Relaxed structures from a DFT study of the 180° domain wall on (11-20) in wurtzite Zn0.667Mg0.333O

They can include metastable forms and reference structures, such as a clean host or a free molecule. Learned potentials proposed many of the starting structures, and made any amorphous part.

The alloy with the wall at one place (Mg40O120Zn80), relaxed in r2SCAN+rVV10:
240
Lattice="10.3159 0 0.0014 0 11.2189 0.0009 0.0012 2.8065 24.434" pbc="T T T"
O 2.72 8.702 0.849
O 0.134 10.569 0.85
O 2.777 3.095 0.876
Mg 4.777 3.106 0.87
O 7.881 3.076 0.856
Zn 9.918 3.11 0.87
Zn 2.199 4.941 0.876
Zn 7.365 4.948 0.863
O 0.166 4.96 0.857
O 5.326 4.958 0.857
Zn 4.763 8.735 0.868
O 7.936 8.696 0.864
Mg 9.934 8.695 0.858
Mg 7.37 10.543 0.853
Zn 2.169 10.561 0.878
O 5.365 10.571 0.87
Mg 7.307 7.764 2.448
Zn 9.89 0.294 2.479
Zn 2.162 2.136 2.466
O 5.338 2.132 2.464
Zn 7.314 2.135 2.482
O 0.189 2.155 2.467
O 2.753 5.89 2.489
Zn 4.731 5.889 2.459
O 7.916 5.902 2.473
Zn 9.894 5.908 2.467
O 0.204 7.772 2.47
Mg 2.172 7.752 2.455
O 5.336 7.766 2.471
O 2.788 11.493 2.473
Mg 4.754 11.487 2.476
O 7.912 11.488 2.474
O 2.767 3.081 4.084
Zn 4.747 3.079 4.076
O 7.924 3.083 4.09
Zn 9.894 3.087 4.094
Mg 2.154 4.936 4.096
Mg 7.329 4.942 4.072
O 0.183 4.961 4.094
O 5.36 4.951 4.081
O 2.733 8.678 4.092
Zn 4.716 8.696 4.103
O 7.937 8.676 4.074
Mg 9.906 8.682 4.096
Zn 7.323 10.544 4.103
O 0.178 10.557 4.089
Zn 2.158 10.566 4.092
O 5.344 10.557 4.093
Zn 2.181 2.143 5.701
Zn 7.323 2.144 5.706
O 0.2 2.152 5.704
O 5.346 2.154 5.711
O 2.783 5.885 5.69
Mg 4.751 5.867 5.694
O 7.898 5.892 5.693
Zn 9.88 5.911 5.716
Mg 2.169 7.745 5.729
O 5.31 7.748 5.72
O 0.2 7.773 5.717
Zn 7.294 7.778 5.7
O 2.764 11.489 5.718
Zn 4.745 11.5 5.708
O 7.93 11.496 5.71
Zn 9.909 11.504 5.715
O 2.768 3.09 7.327
Zn 4.751 3.101 7.335
O 7.936 3.088 7.319
Zn 9.915 3.087 7.323
O 0.186 4.966 7.33
Zn 2.169 4.972 7.321
O 5.342 4.97 7.328
Zn 7.322 4.955 7.329
O 2.767 8.707 7.326
Mg 4.74 8.701 7.336
O 7.919 8.694 7.329
Mg 9.886 8.698 7.323
O 0.199 10.554 7.329
Mg 2.163 10.574 7.344
O 5.323 10.566 7.337
Zn 7.301 10.564 7.318
Zn 2.167 2.138 8.943
O 0.189 2.153 8.947
Zn 7.319 2.177 8.946
O 0.167 7.766 8.941
Zn 2.152 7.753 8.937
O 5.36 7.754 8.933
Mg 7.323 7.772 8.95
O 2.796 11.499 8.946
Mg 4.763 11.518 8.949
O 7.905 11.507 8.941
Zn 9.884 11.509 8.925
O 5.345 2.164 8.956
O 2.787 5.891 8.951
Mg 4.754 5.894 8.95
O 7.905 5.898 8.954
Zn 9.886 5.888 8.964
O 2.744 3.097 10.569
Zn 4.73 3.082 10.593
O 7.953 3.089 10.565
Mg 9.91 3.093 10.559
O 0.213 4.945 10.561
Zn 7.31 4.938 10.578
Mg 2.171 4.97 10.567
O 5.326 4.956 10.57
O 2.762 8.698 10.563
Zn 4.747 8.696 10.553
O 7.925 8.687 10.568
Zn 9.9 8.706 10.574
O 0.188 10.577 10.56
Zn 2.165 10.575 10.567
O 5.34 10.568 10.556
Zn 7.322 10.55 10.57
O 0.143 2.146 12.176
Zn 2.181 2.111 12.159
O 5.35 2.139 12.177
Mg 7.346 2.148 12.155
O 2.744 5.906 12.172
Zn 4.779 5.926 12.18
O 7.903 5.889 12.178
Zn 9.933 5.894 12.154
O 0.145 7.766 12.192
Zn 2.188 7.756 12.173
O 5.363 7.767 12.163
Mg 7.364 7.751 12.187
O 2.79 11.497 12.175
Mg 4.785 11.506 12.168
O 7.864 11.506 12.181
Zn 9.911 11.501 12.173
Zn 0.234 3.106 13.895
O 2.277 3.085 13.872
Mg 5.371 3.104 13.882
O 7.371 3.082 13.882
Zn 7.961 4.919 13.892
Zn 2.795 4.961 13.894
O 4.823 4.955 13.881
O 9.996 4.956 13.884
Zn 0.204 8.722 13.915
O 2.244 8.707 13.892
Zn 5.393 8.704 13.897
O 7.426 8.693 13.893
Zn 2.831 10.549 13.905
O 4.873 10.572 13.889
Mg 7.943 10.552 13.882
O 9.944 10.572 13.903
Zn 2.842 2.14 15.495
O 4.812 2.153 15.491
Zn 7.99 2.166 15.488
O 9.971 2.158 15.496
Mg 0.249 5.903 15.482
O 2.211 5.902 15.497
Zn 5.425 5.881 15.476
O 7.408 5.892 15.497
Zn 2.854 7.76 15.491
O 4.832 7.76 15.508
Mg 7.988 7.76 15.496
O 9.955 7.759 15.517
Mg 0.249 11.516 15.489
O 2.213 11.5 15.488
Zn 5.439 11.516 15.514
O 7.418 11.501 15.508
Zn 0.243 3.103 17.119
O 2.223 3.086 17.104
Zn 5.415 3.085 17.112
O 7.393 3.087 17.124
Zn 2.844 4.947 17.098
O 4.818 4.959 17.109
Zn 7.997 4.959 17.131
O 9.975 4.974 17.11
Mg 0.269 8.715 17.107
O 2.24 8.697 17.119
Mg 5.421 8.692 17.131
O 7.393 8.709 17.11
Zn 2.858 10.573 17.101
O 4.836 10.564 17.125
Mg 7.989 10.579 17.141
O 9.956 10.569 17.097
Zn 2.828 2.155 18.722
O 4.806 2.164 18.739
O 9.969 2.158 18.74
Zn 0.277 5.878 18.742
O 2.258 5.887 18.73
Mg 5.408 5.898 18.721
O 7.377 5.898 18.742
Mg 2.839 7.756 18.732
O 4.805 7.762 18.736
Zn 8.014 7.764 18.729
O 10.001 7.763 18.724
Zn 0.256 11.501 18.706
O 2.237 11.502 18.722
Zn 5.41 11.513 18.758
O 7.39 11.504 18.752
Zn 7.987 13.371 18.754
Zn 2.864 4.944 20.346
O 2.257 8.708 20.341
Mg 5.414 8.709 20.344
Mg 2.83 10.581 20.344
Zn 0.261 3.101 20.357
O 2.236 3.086 20.353
Zn 5.41 3.101 20.361
O 7.393 3.109 20.355
O 4.841 4.983 20.36
Mg 7.998 4.972 20.351
O 9.961 4.966 20.36
Zn 0.273 8.694 20.351
O 7.386 8.7 20.351
O 4.794 10.567 20.364
Zn 8.021 10.567 20.363
O 10.001 10.577 20.356
Mg 5.425 11.521 21.949
Zn 0.281 5.901 21.971
O 2.256 5.899 21.968
Mg 5.397 5.906 22.006
O 7.364 5.895 21.957
Zn 2.842 7.781 21.977
O 4.82 7.774 21.965
Zn 7.993 7.753 21.98
O 9.974 7.762 21.97
Mg 0.262 11.512 21.981
O 2.226 11.507 21.96
O 7.391 11.505 21.979
Zn 2.847 13.372 21.977
O 4.819 13.374 21.979
Zn 7.996 13.379 21.969
O 9.976 13.373 21.976
Zn 0.225 3.126 23.57
O 2.267 3.099 23.59
Mg 5.38 3.108 23.583
O 7.385 3.092 23.576
Zn 7.953 4.945 23.553
Zn 2.814 4.958 23.585
O 4.844 4.961 23.601
O 9.985 4.975 23.58
Zn 0.218 8.73 23.571
O 2.255 8.711 23.59
Zn 5.37 8.72 23.581
O 7.412 8.703 23.58
Zn 2.823 10.566 23.561
O 4.861 10.595 23.576
Mg 7.969 10.553 23.584
O 9.967 10.575 23.568

The alloy with the wall at one place (Mg40O120Zn80), relaxed in r2SCAN+rVV10:
240
Lattice="10.3159 0 0.0016 0 11.2189 0.0005 0.0017 2.8056 24.4322" pbc="T T T"
O 2.793 3.094 0.849
O 7.854 3.068 0.842
Zn 9.903 3.096 0.848
O 0.163 4.939 0.841
Mg 4.787 3.103 0.856
Zn 2.194 4.935 0.855
Zn 7.355 4.94 0.865
O 5.321 4.96 0.854
O 2.747 8.693 0.857
Zn 4.78 8.71 0.882
O 7.878 8.695 0.861
Zn 9.916 8.712 0.865
Zn 2.184 10.539 0.865
O 0.147 10.573 0.85
O 5.335 10.565 0.868
Mg 7.343 10.552 0.858
Zn 2.155 2.171 2.445
Zn 4.72 5.902 2.445
Mg 9.915 5.874 2.447
O 2.738 0.287 2.467
Mg 9.905 0.308 2.461
O 5.339 2.14 2.461
Zn 7.317 2.126 2.473
O 0.182 2.166 2.455
O 2.735 5.896 2.47
O 7.954 5.893 2.457
Mg 7.318 7.741 2.457
O 0.149 7.754 2.474
Zn 2.129 7.772 2.464
O 5.352 7.76 2.484
Zn 4.721 11.496 2.477
O 7.943 11.487 2.465
O 2.765 3.084 4.077
Zn 4.746 3.082 4.073
O 7.925 3.081 4.085
Zn 9.903 3.098 4.091
Zn 2.155 4.95 4.109
Zn 7.312 4.949 4.053
O 0.179 4.968 4.083
O 5.336 4.956 4.068
O 2.743 8.69 4.097
Mg 4.713 8.703 4.076
O 7.91 8.707 4.067
Mg 9.881 8.696 4.099
O 0.151 10.565 4.071
Zn 2.131 10.564 4.09
O 5.35 10.556 4.087
Mg 7.317 10.581 4.087
Zn 2.169 2.148 5.696
O 0.189 2.151 5.703
O 5.341 2.162 5.705
Zn 7.322 2.152 5.713
O 2.784 5.892 5.708
Mg 4.753 5.867 5.697
O 7.889 5.892 5.694
Zn 9.869 5.903 5.7
Mg 2.152 7.744 5.719
O 0.187 7.764 5.699
O 5.295 7.755 5.692
Zn 7.28 7.771 5.675
O 2.753 11.494 5.705
Zn 4.734 11.51 5.689
O 7.917 11.502 5.703
Zn 9.896 11.496 5.711
O 2.76 3.088 7.321
Zn 4.745 3.111 7.328
O 7.927 3.096 7.32
Zn 9.902 3.088 7.325
O 0.163 4.967 7.322
Zn 2.142 4.957 7.314
O 5.361 4.976 7.329
Mg 7.325 4.953 7.318
O 2.784 8.7 7.306
Mg 4.757 8.698 7.321
O 7.884 8.699 7.316
Zn 9.864 8.7 7.308
O 0.195 10.563 7.324
Mg 2.16 10.554 7.32
O 5.308 10.575 7.329
Zn 7.287 10.588 7.321
O 0.178 2.147 8.947
Zn 7.309 2.148 8.924
O 5.334 2.154 8.941
O 2.779 5.895 8.928
O 7.911 5.893 8.934
O 0.187 7.766 8.925
Zn 2.167 7.764 8.924
O 5.33 7.761 8.939
O 2.763 11.502 8.93
Mg 4.732 11.521 8.946
O 7.922 11.499 8.943
Mg 9.882 11.505 8.921
Zn 2.153 2.156 8.951
Mg 4.747 5.893 8.957
Zn 9.887 5.907 8.957
Zn 7.309 7.763 8.965
O 2.795 3.091 10.54
Mg 4.795 3.11 10.55
Zn 9.905 3.112 10.542
Zn 2.196 4.935 10.523
Zn 7.341 4.958 10.547
O 2.733 8.712 10.543
Zn 4.777 8.731 10.546
Zn 9.945 8.71 10.539
O 0.122 10.582 10.54
Zn 2.166 10.565 10.532
O 5.359 10.578 10.534
O 7.858 3.091 10.555
O 0.17 4.955 10.55
O 5.308 4.968 10.562
O 7.911 8.694 10.561
Mg 7.352 10.547 10.551
Zn 2.827 2.119 12.248
O 2.27 5.887 12.25
O 4.874 2.154 12.261
Mg 7.952 2.153 12.272
O 9.945 2.151 12.259
Zn 0.233 5.907 12.273
Mg 5.375 5.916 12.266
O 7.376 5.893 12.281
Zn 7.963 7.735 12.274
Zn 2.781 7.76 12.264
O 4.817 7.769 12.253
O 10 7.759 12.262
Mg 0.214 11.52 12.252
O 2.21 11.507 12.261
Zn 5.419 11.513 12.27
O 7.46 11.5 12.252
Zn 0.264 3.086 13.849
Mg 2.85 10.576 13.847
O 2.246 3.068 13.858
Mg 5.395 3.081 13.897
O 7.358 3.08 13.879
Zn 2.841 4.94 13.867
O 4.813 4.944 13.863
Zn 7.987 4.936 13.878
O 9.965 4.95 13.868
Zn 0.268 8.716 13.864
O 2.245 8.713 13.875
Zn 5.424 8.69 13.858
O 7.402 8.689 13.885
Mg 7.99 10.549 13.858
O 4.818 10.571 13.871
O 9.959 10.578 13.867
Zn 2.825 2.121 15.496
O 4.805 2.137 15.502
O 9.976 2.147 15.479
Zn 7.997 2.16 15.493
Zn 0.261 5.886 15.486
O 2.231 5.88 15.48
Zn 5.413 5.887 15.478
O 7.392 5.894 15.49
Mg 2.833 7.736 15.469
Mg 8.007 7.748 15.494
O 4.803 7.76 15.487
O 9.975 7.76 15.487
Mg 0.249 11.494 15.484
O 2.218 11.473 15.478
Zn 5.436 11.491 15.516
O 7.419 11.489 15.487
Zn 0.25 3.097 17.092
O 2.229 3.077 17.107
Zn 5.403 3.075 17.125
O 7.386 3.079 17.117
Zn 2.831 4.943 17.097
O 4.81 4.954 17.106
Zn 7.979 4.95 17.105
O 9.959 4.96 17.107
Zn 0.282 8.689 17.108
O 2.264 8.691 17.084
Mg 5.418 8.692 17.097
O 7.386 8.69 17.096
Mg 2.834 10.568 17.106
O 4.802 10.553 17.119
Zn 8.021 10.556 17.122
O 10.006 10.57 17.119
Mg 2.826 2.16 18.729
Zn 0.255 5.889 18.725
O 2.234 5.886 18.725
Zn 5.401 5.905 18.727
O 7.385 5.899 18.72
Zn 2.841 7.759 18.715
O 4.822 7.776 18.724
Zn 7.996 7.773 18.733
O 9.977 7.765 18.732
Mg 0.27 11.488 18.748
O 2.237 11.51 18.718
Mg 5.425 11.52 18.704
O 7.396 11.497 18.734
O 4.79 13.369 18.741
Zn 8.02 13.369 18.732
O 9.998 13.359 18.725
Zn 0.26 3.098 20.34
O 2.241 3.092 20.346
Mg 5.411 3.095 20.333
O 7.378 3.083 20.341
O 4.814 4.961 20.35
Zn 7.996 4.95 20.326
Zn 0.278 8.713 20.348
O 7.376 8.707 20.347
Zn 2.865 10.572 20.329
O 4.847 10.56 20.323
O 9.957 10.568 20.35
Zn 2.838 4.968 20.362
O 9.973 4.961 20.351
O 2.26 8.693 20.353
Mg 5.41 8.68 20.358
Mg 7.994 10.565 20.353
O 4.81 13.378 21.947
Mg 0.246 5.879 21.975
O 2.208 5.901 21.976
Zn 5.43 5.907 21.968
O 7.411 5.893 21.955
O 9.992 7.75 21.96
Mg 2.829 7.755 21.981
O 4.787 7.762 21.966
Zn 8.006 7.764 21.956
Zn 0.26 11.492 21.974
O 2.236 11.492 21.962
Zn 5.415 11.514 21.952
O 7.397 11.495 21.965
Zn 2.837 13.361 21.963
Zn 7.985 13.37 21.978
O 9.972 13.368 21.962
Zn 0.237 3.106 23.56
O 2.281 3.092 23.584
Mg 5.361 3.076 23.57
O 7.362 3.082 23.574
Mg 7.944 4.924 23.562
O 9.939 4.941 23.562
Zn 2.837 4.951 23.552
O 4.877 4.952 23.583
Zn 0.216 8.722 23.564
O 2.249 8.702 23.575
Zn 5.386 8.703 23.565
O 7.418 8.697 23.572
Zn 2.815 10.547 23.572
O 4.856 10.575 23.581
Mg 7.949 10.562 23.586
O 9.95 10.565 23.574

The alloy with the wall at one place (Mg40O120Zn80), relaxed in r2SCAN+rVV10:
240
Lattice="10.3159 0 0 0 11.2189 0 0.0056 2.8067 24.432" pbc="T T T"
O 2.792 3.094 0.849
O 7.853 3.068 0.843
Zn 9.902 3.096 0.847
O 0.162 4.939 0.841
Mg 4.787 3.103 0.855
Zn 2.193 4.935 0.856
Zn 7.354 4.94 0.867
O 5.32 4.96 0.854
O 2.746 8.693 0.858
Zn 4.779 8.709 0.883
O 7.878 8.696 0.862
Zn 9.916 8.712 0.864
Zn 2.183 10.539 0.866
O 0.146 10.573 0.851
O 5.335 10.564 0.867
Mg 7.342 10.552 0.858
Zn 2.154 2.171 2.443
Zn 4.719 5.902 2.445
Mg 9.915 5.874 2.446
O 2.736 0.286 2.468
Mg 9.905 0.307 2.461
O 5.339 2.139 2.459
Zn 7.317 2.126 2.474
O 0.18 2.166 2.456
O 2.734 5.896 2.47
O 7.953 5.893 2.458
Mg 7.317 7.741 2.458
O 0.148 7.754 2.475
Zn 2.128 7.771 2.465
O 5.352 7.759 2.484
Zn 4.72 11.496 2.475
O 7.943 11.487 2.465
O 2.766 3.083 4.075
Zn 4.746 3.082 4.072
O 7.924 3.081 4.087
Zn 9.902 3.098 4.092
Zn 2.155 4.949 4.11
Zn 7.312 4.949 4.055
O 0.179 4.968 4.084
O 5.336 4.956 4.067
O 2.743 8.689 4.097
Mg 4.714 8.702 4.077
O 7.91 8.706 4.068
Mg 9.88 8.696 4.099
O 0.151 10.565 4.074
Zn 2.131 10.563 4.091
O 5.35 10.555 4.083
Mg 7.317 10.58 4.087
Zn 2.165 2.145 5.689
O 0.187 2.153 5.706
O 5.344 2.159 5.701
Zn 7.324 2.151 5.715
O 2.784 5.89 5.708
Mg 4.753 5.867 5.696
O 7.889 5.891 5.697
Zn 9.868 5.904 5.697
Mg 2.152 7.741 5.718
O 0.188 7.764 5.699
O 5.294 7.755 5.692
Zn 7.278 7.768 5.674
O 2.751 11.491 5.708
Zn 4.732 11.51 5.683
O 7.92 11.501 5.701
Zn 9.898 11.498 5.712
O 2.762 3.092 7.309
Zn 4.746 3.114 7.324
O 7.932 3.096 7.324
Zn 9.908 3.086 7.339
O 0.166 4.965 7.321
Zn 2.144 4.956 7.319
O 5.366 4.973 7.325
Mg 7.327 4.951 7.324
O 2.785 8.701 7.305
Mg 4.756 8.696 7.327
O 7.889 8.7 7.314
Zn 9.87 8.7 7.312
O 0.196 10.563 7.33
Mg 2.158 10.551 7.328
O 5.314 10.567 7.317
Zn 7.289 10.585 7.318
O 0.173 2.138 8.941
Zn 2.199 2.131 8.911
O 5.306 2.165 8.929
Zn 7.339 2.153 8.92
O 2.764 5.899 8.919
Mg 4.765 5.896 8.942
O 7.89 5.883 8.935
Zn 9.927 5.921 8.935
Zn 7.348 7.74 8.938
O 0.165 7.771 8.925
Zn 2.199 7.754 8.906
O 5.313 7.754 8.93
O 2.77 11.496 8.919
Mg 4.769 11.536 8.914
O 7.885 11.509 8.933
Mg 9.888 11.514 8.913
O 2.279 3.085 10.633
Mg 5.365 3.111 10.633
Zn 2.801 4.953 10.648
O 9.987 4.956 10.644
Zn 0.205 8.736 10.642
O 2.244 8.714 10.629
Zn 5.364 8.701 10.649
Mg 7.928 10.542 10.642
O 4.88 10.583 10.627
O 9.932 10.575 10.63
Zn 0.238 3.107 10.655
O 7.367 3.093 10.654
Zn 7.953 4.94 10.661
O 4.831 4.964 10.65
O 7.402 8.687 10.65
Zn 2.834 10.562 10.652
Zn 2.86 2.127 12.236
O 9.956 2.143 12.243
Mg 7.99 2.167 12.248
Zn 0.26 5.901 12.249
Zn 2.818 7.78 12.247
O 9.971 7.764 12.249
Mg 0.251 11.496 12.221
O 2.217 11.492 12.246
O 4.836 2.157 12.258
O 2.237 5.897 12.258
Mg 5.393 5.901 12.253
O 7.361 5.884 12.265
Zn 7.988 7.742 12.252
O 4.797 7.762 12.257
Zn 5.448 11.507 12.26
O 7.427 11.511 12.255
Zn 0.266 3.085 13.856
O 2.247 3.066 13.862
Mg 5.396 3.076 13.9
O 7.363 3.074 13.869
Zn 2.842 4.939 13.877
O 4.815 4.944 13.864
Zn 7.987 4.935 13.88
O 9.965 4.951 13.862
Zn 0.267 8.716 13.866
O 2.244 8.712 13.877
Zn 5.429 8.691 13.869
O 7.405 8.689 13.883
Mg 2.852 10.577 13.86
O 4.822 10.571 13.878
Mg 7.988 10.554 13.864
O 9.963 10.585 13.856
Zn 2.825 2.124 15.498
O 4.807 2.136 15.505
O 9.973 2.147 15.479
Zn 7.994 2.162 15.491
Zn 0.259 5.883 15.481
O 2.23 5.881 15.484
Zn 5.411 5.886 15.479
O 7.391 5.893 15.488
Mg 2.83 7.737 15.469
Mg 8.007 7.749 15.492
O 4.801 7.759 15.49
O 9.975 7.76 15.483
Mg 0.247 11.495 15.48
O 2.216 11.476 15.482
Zn 5.435 11.489 15.52
O 7.42 11.49 15.492
Zn 0.249 3.098 17.093
O 2.227 3.078 17.11
Zn 5.403 3.076 17.128
O 7.385 3.081 17.117
Zn 2.829 4.944 17.1
O 4.808 4.954 17.108
Zn 7.979 4.951 17.106
O 9.958 4.962 17.105
Zn 0.281 8.688 17.107
O 2.263 8.692 17.085
Mg 5.416 8.691 17.099
O 7.385 8.689 17.096
Mg 2.832 10.569 17.109
O 4.8 10.552 17.123
Zn 8.021 10.555 17.125
O 10.006 10.57 17.116
Mg 2.825 2.16 18.731
Zn 0.254 5.889 18.725
O 2.232 5.887 18.727
Zn 5.4 5.905 18.729
O 7.383 5.899 18.72
Zn 2.84 7.76 18.716
O 4.82 7.776 18.726
Zn 7.995 7.774 18.734
O 9.976 7.766 18.73
Mg 0.268 11.488 18.747
O 2.235 11.511 18.721
Mg 5.423 11.52 18.706
O 7.395 11.498 18.735
O 4.788 13.368 18.742
Zn 8.018 13.369 18.731
O 9.996 13.359 18.723
Zn 0.258 3.098 20.34
O 2.239 3.093 20.347
Mg 5.41 3.096 20.334
O 7.377 3.083 20.341
Zn 7.995 4.95 20.326
O 9.971 4.962 20.349
Zn 0.276 8.713 20.348
O 7.374 8.707 20.348
Zn 2.863 10.572 20.331
O 4.846 10.56 20.325
O 9.956 10.568 20.348
Zn 2.837 4.968 20.363
O 4.813 4.961 20.351
O 2.259 8.694 20.354
Mg 5.409 8.68 20.359
Mg 7.992 10.565 20.354
O 4.808 13.377 21.948
Mg 0.245 5.879 21.975
O 2.206 5.902 21.977
Zn 5.429 5.908 21.968
O 7.41 5.893 21.955
Mg 2.827 7.755 21.982
O 4.785 7.762 21.967
Zn 8.005 7.765 21.957
O 9.991 7.75 21.958
Zn 0.258 11.492 21.974
O 2.235 11.493 21.964
Zn 5.414 11.514 21.953
O 7.396 11.495 21.966
Zn 2.835 13.361 21.964
Zn 7.984 13.371 21.978
O 9.971 13.369 21.961
Zn 0.236 3.106 23.561
O 2.28 3.092 23.585
Mg 5.36 3.076 23.57
O 7.36 3.082 23.574
Mg 7.942 4.924 23.562
O 9.937 4.941 23.561
Zn 2.836 4.951 23.551
O 4.876 4.952 23.582
Zn 0.214 8.722 23.565
O 2.247 8.703 23.575
Zn 5.385 8.703 23.566
O 7.417 8.697 23.573
Zn 2.814 10.547 23.572
O 4.854 10.575 23.582
Mg 7.948 10.562 23.587
O 9.949 10.565 23.573

The alloy with the wall at one place (Mg40O120Zn80), relaxed in r2SCAN+rVV10:
240
Lattice="10.3159 0 0 0 11.2189 0 0.0056 2.8067 24.432" pbc="T T T"
O 7.861 3.068 0.849
O 0.17 4.939 0.847
O 2.8 3.094 0.855
Mg 4.794 3.103 0.863
Zn 9.91 3.096 0.853
Zn 2.201 4.935 0.862
Zn 7.361 4.94 0.872
O 5.328 4.96 0.861
O 2.754 8.693 0.864
Zn 4.787 8.709 0.889
O 7.885 8.696 0.868
Zn 9.923 8.712 0.87
Zn 2.191 10.539 0.871
O 0.154 10.572 0.857
O 5.342 10.564 0.875
Mg 7.349 10.552 0.866
O 2.745 0.287 2.473
Mg 9.912 0.307 2.466
O 5.346 2.14 2.467
Zn 7.324 2.126 2.48
O 0.189 2.165 2.46
Zn 2.162 2.171 2.45
O 2.742 5.896 2.477
Zn 4.727 5.902 2.452
O 7.961 5.893 2.463
Mg 9.923 5.874 2.452
Mg 7.325 7.741 2.464
O 0.157 7.754 2.481
Zn 2.136 7.771 2.471
O 5.36 7.759 2.49
Zn 4.729 11.496 2.482
O 7.951 11.487 2.472
O 2.773 3.084 4.083
Zn 4.753 3.082 4.08
O 7.933 3.081 4.092
Zn 9.911 3.098 4.095
Zn 2.163 4.949 4.117
Zn 7.32 4.949 4.059
O 0.187 4.967 4.089
O 5.344 4.956 4.074
O 2.751 8.69 4.103
Mg 4.721 8.703 4.082
O 7.918 8.707 4.074
Mg 9.888 8.696 4.103
O 0.158 10.564 4.076
Zn 2.139 10.564 4.095
O 5.358 10.555 4.092
Mg 7.325 10.58 4.094
Zn 2.177 2.149 5.702
O 0.197 2.151 5.707
O 5.35 2.161 5.712
Zn 7.33 2.152 5.719
O 2.791 5.892 5.715
Mg 4.76 5.867 5.703
O 7.897 5.892 5.7
Zn 9.877 5.902 5.703
Mg 2.16 7.744 5.725
O 0.195 7.763 5.704
O 5.302 7.754 5.699
Zn 7.287 7.77 5.681
O 2.761 11.494 5.709
Zn 4.742 11.509 5.694
O 7.925 11.502 5.711
Zn 9.904 11.497 5.713
O 2.769 3.091 7.325
Zn 4.754 3.109 7.336
O 7.934 3.095 7.328
Zn 9.91 3.085 7.33
O 0.171 4.966 7.328
Zn 2.151 4.96 7.326
O 5.371 4.974 7.333
Mg 7.335 4.953 7.325
O 2.792 8.702 7.313
Mg 4.765 8.697 7.329
O 7.893 8.699 7.321
Zn 9.875 8.697 7.314
O 0.202 10.562 7.327
Mg 2.167 10.556 7.325
O 5.319 10.573 7.333
Zn 7.299 10.588 7.332
Zn 7.318 2.149 8.932
Zn 2.158 2.159 8.949
O 2.786 5.892 8.941
O 7.914 5.891 8.942
O 0.192 7.769 8.935
Zn 2.173 7.764 8.926
O 5.337 7.762 8.948
O 2.772 11.505 8.929
Mg 4.74 11.522 8.941
Mg 9.891 11.501 8.922
O 0.183 2.146 8.95
O 5.34 2.161 8.955
Mg 4.758 5.889 8.958
Zn 9.889 5.909 8.953
Zn 7.314 7.764 8.965
O 7.924 11.494 8.959
O 0.172 10.578 10.545
Zn 2.151 10.569 10.546
O 2.796 3.102 10.556
Mg 4.765 3.097 10.577
O 7.909 3.089 10.567
Zn 9.887 3.108 10.558
O 0.19 4.967 10.566
Zn 2.163 4.969 10.566
O 5.333 4.962 10.577
Zn 7.309 4.961 10.569
O 2.769 8.704 10.557
Zn 4.753 8.717 10.575
O 7.933 8.705 10.57
Zn 9.913 8.699 10.563
O 5.361 10.587 10.553
Mg 7.326 10.565 10.586
Zn 2.175 2.15 12.131
Mg 7.369 2.127 12.18
O 0.142 2.16 12.177
O 5.363 2.154 12.172
O 2.787 5.901 12.169
Mg 4.788 5.917 12.187
O 7.885 5.883 12.195
Zn 9.922 5.912 12.17
Zn 2.205 7.749 12.168
O 0.172 7.76 12.176
O 5.335 7.771 12.176
Zn 7.372 7.755 12.179
O 2.713 11.506 12.172
Zn 4.764 11.535 12.151
O 7.951 11.504 12.167
Mg 9.95 11.505 12.169
Zn 0.237 3.11 13.899
O 2.277 3.072 13.872
Mg 5.38 3.082 13.905
O 7.38 3.072 13.898
Zn 2.81 4.933 13.889
O 4.843 4.94 13.877
Zn 7.953 4.914 13.917
O 9.983 4.955 13.885
Zn 0.237 8.72 13.898
O 2.265 8.703 13.884
Zn 5.391 8.715 13.892
O 7.422 8.701 13.899
Mg 2.823 10.559 13.879
O 4.824 10.579 13.882
Mg 7.977 10.55 13.873
O 9.987 10.572 13.889
Zn 2.833 2.122 15.497
O 4.812 2.136 15.508
O 9.976 2.146 15.494
Zn 7.998 2.156 15.504
Zn 0.265 5.889 15.491
O 2.235 5.881 15.488
Zn 5.416 5.886 15.478
O 7.394 5.898 15.502
Mg 2.837 7.734 15.469
O 4.805 7.759 15.496
Mg 8.008 7.75 15.491
O 9.974 7.757 15.499
Mg 0.257 11.499 15.493
O 2.219 11.477 15.494
Zn 5.435 11.492 15.518
O 7.419 11.49 15.494
Zn 0.258 3.101 17.108
O 2.235 3.076 17.113
Zn 5.408 3.078 17.131
O 7.39 3.082 17.128
Zn 2.838 4.941 17.106
O 4.815 4.956 17.114
Zn 7.986 4.952 17.117
O 9.965 4.962 17.114
Zn 0.287 8.692 17.118
O 2.268 8.69 17.089
Mg 5.423 8.692 17.106
O 7.391 8.689 17.102
Mg 2.839 10.567 17.117
O 4.807 10.553 17.125
Zn 8.025 10.554 17.127
O 10.01 10.572 17.126
Mg 2.832 2.16 18.735
Zn 0.261 5.891 18.733
O 2.239 5.886 18.732
Zn 5.406 5.905 18.734
O 7.39 5.9 18.73
Zn 2.846 7.759 18.721
O 4.826 7.777 18.732
Zn 8.002 7.775 18.739
O 9.983 7.767 18.738
O 2.242 11.51 18.727
Mg 5.431 11.52 18.71
O 7.402 11.497 18.74
O 4.796 13.369 18.746
Zn 8.024 13.369 18.741
O 10.003 13.359 18.733
Mg 0.275 11.488 18.756
Zn 0.266 3.099 20.349
Mg 5.417 3.095 20.339
O 7.384 3.084 20.35
Zn 8.002 4.951 20.334
Zn 2.871 10.572 20.337
O 4.853 10.561 20.329
O 2.247 3.092 20.352
Zn 2.844 4.968 20.369
O 4.82 4.961 20.357
O 9.979 4.962 20.357
Zn 0.283 8.713 20.355
O 2.266 8.693 20.359
Mg 5.416 8.68 20.365
O 7.381 8.707 20.354
Mg 7.999 10.566 20.359
O 9.963 10.568 20.356
Mg 0.252 5.88 21.982
O 2.214 5.902 21.983
Zn 5.436 5.908 21.975
O 7.417 5.894 21.962
O 9.998 7.75 21.965
Mg 2.835 7.755 21.988
O 4.793 7.762 21.973
Zn 8.012 7.765 21.963
Zn 0.266 11.492 21.981
O 2.243 11.492 21.97
Zn 5.421 11.514 21.958
O 7.403 11.495 21.972
Zn 2.843 13.361 21.969
O 4.816 13.377 21.954
Zn 7.991 13.37 21.986
O 9.978 13.368 21.969
Zn 0.244 3.106 23.568
O 2.288 3.092 23.59
Mg 5.368 3.075 23.576
O 7.368 3.082 23.582
Mg 7.95 4.924 23.569
O 9.945 4.941 23.567
Zn 2.844 4.951 23.558
O 4.884 4.952 23.589
Zn 0.222 8.722 23.571
O 2.255 8.702 23.581
Zn 5.392 8.703 23.572
O 7.424 8.697 23.579
Zn 2.822 10.547 23.579
O 4.862 10.575 23.588
Mg 7.955 10.563 23.593
O 9.956 10.565 23.58
